Relaxed point defects in MoSi (P4/nmm)

Each is one defect in a periodic cell, named by the atoms that it adds and removes. Nearby atoms may have rearranged, and its site needn't be the most stable one. Unless it was free, the lattice is the bulk crystal's, which may come from another functional.

One Mo vacancy (Mo31Si32), relaxed in r2SCAN:
63
Lattice="6.3619 6.3619 -5.5029 6.3619 -6.3619 -5.5029 -6.3619 -6.3619 -5.5029" pbc="T T T"
Si 5.647 -4.057 -14.512
Si 3.97 -5.567 -13.088
Mo 2.391 -7.147 -11.816
Mo 2.391 -3.986 -11.816
Mo 5.568 -3.978 -11.832
Mo 0.795 -8.728 -10.199
Mo 0.795 -5.567 -10.196
Mo 3.99 -5.567 -10.188
Mo 0.795 -2.405 -10.199
Mo 3.992 -2.402 -10.19
Mo 7.157 -2.399 -10.188
Mo 3.996 0.795 -10.199
Mo 7.157 0.795 -10.196
Mo 10.319 0.795 -10.199
Si -0.715 -0.715 -9.009
Si 2.305 -0.715 -9.009
Si 2.305 2.305 -9.009
Si -0.802 -7.159 -8.935
Si 2.393 -7.159 -8.935
Si -0.802 -3.975 -8.935
Si 2.393 -3.975 -8.935
Si 5.576 -3.986 -8.915
Si 5.565 -0.802 -8.935
Si 8.749 -0.802 -8.935
Si -2.394 -8.739 -7.568
Si 0.795 -8.741 -7.585
Si 0.795 -5.567 -7.568
Si -2.394 -2.394 -7.568
Si 0.795 -2.392 -7.585
Si 3.985 -2.394 -7.568
Si 3.982 0.795 -7.585
Si 7.157 0.795 -7.568
Si -2.396 -5.567 -7.546
Si 3.986 -5.567 -7.546
Si 7.157 -2.396 -7.546
Si 0.795 0.795 -7.51
Si 7.157 3.986 -7.546
Mo -3.968 -7.166 -6.288
Mo -0.785 -7.162 -6.313
Mo 2.376 -7.162 -6.313
Mo -3.968 -3.968 -6.288
Mo -0.785 -3.971 -6.313
Mo 2.376 -3.971 -6.313
Mo 5.558 -3.968 -6.288
Mo -0.794 -0.794 -6.33
Mo 2.384 -0.794 -6.33
Mo 5.561 -0.785 -6.313
Mo 2.384 2.384 -6.33
Mo 5.561 2.376 -6.313
Mo -2.37 -2.37 -4.687
Mo 0.795 -2.372 -4.685
Mo 3.96 -2.37 -4.687
Mo 0.795 0.795 -4.679
Mo 3.962 0.795 -4.685
Mo 3.96 3.96 -4.687
Si -0.797 -3.969 -3.432
Si 2.387 -3.969 -3.432
Si -0.786 -0.786 -3.412
Si 2.376 -0.786 -3.412
Si 2.376 2.376 -3.412
Si -2.377 -2.377 -2.066
Si 0.795 0.795 -2.015
Mo -0.804 -0.804 -0.785

One Si vacancy (Mo32Si31), relaxed in r2SCAN:
63
Lattice="6.3619 6.3619 -5.5029 6.3619 -6.3619 -5.5029 -6.3619 -6.3619 -5.5029" pbc="T T T"
Si 5.652 -4.061 -14.4
Si 3.994 -2.404 -13.07
Si 4.029 -5.567 -13.044
Si 7.157 -2.438 -13.044
Mo 2.38 -7.155 -11.815
Mo 2.38 -3.978 -11.815
Mo 5.555 -3.964 -11.776
Mo 0.795 -8.757 -10.19
Mo 0.795 -5.567 -10.186
Mo 3.958 -5.567 -10.183
Mo 0.795 -2.377 -10.19
Mo 3.965 -2.375 -10.192
Mo 7.157 -2.367 -10.183
Mo 3.967 0.795 -10.19
Mo 7.157 0.795 -10.186
Mo 10.347 0.795 -10.19
Si -0.786 -7.172 -8.933
Si 2.377 -7.172 -8.933
Si -0.786 -3.961 -8.933
Si 2.377 -3.961 -8.933
Si 5.559 -3.969 -8.945
Si 5.551 -0.786 -8.933
Si 8.763 -0.786 -8.933
Si -0.71 -0.71 -8.897
Si 2.3 -0.71 -8.897
Si 2.3 2.3 -8.897
Si 5.551 2.377 -8.933
Si 8.763 2.377 -8.933
Si -2.375 -5.567 -7.575
Si 0.795 -5.567 -7.567
Si 3.965 -5.567 -7.575
Si -2.368 -2.368 -7.568
Si 3.958 -2.368 -7.568
Si 7.157 -2.375 -7.575
Si 7.157 0.795 -7.567
Si 3.958 3.958 -7.568
Si 7.157 3.965 -7.575
Si 0.795 -2.333 -7.541
Si 3.924 0.795 -7.541
Mo -3.965 -7.168 -6.319
Mo -0.793 -7.151 -6.312
Mo 2.384 -7.151 -6.312
Mo -3.965 -3.965 -6.319
Mo -0.793 -3.982 -6.312
Mo 2.384 -3.982 -6.312
Mo 5.556 -3.965 -6.319
Mo -0.807 -0.807 -6.273
Mo 2.398 -0.807 -6.273
Mo 5.573 -0.793 -6.312
Mo 2.398 2.398 -6.273
Mo 5.573 2.384 -6.312
Mo -5.567 -5.567 -4.837
Mo -2.397 -2.397 -4.689
Mo 0.795 -2.404 -4.68
Mo 3.987 -2.397 -4.689
Mo 0.795 0.795 -4.707
Mo 3.995 0.795 -4.68
Mo 3.987 3.987 -4.689
Si -0.803 -0.803 -3.442
Si 2.393 -0.803 -3.442
Si 2.393 2.393 -3.442
Si 0.795 0.795 -2.072
Mo -0.806 -0.806 -0.817
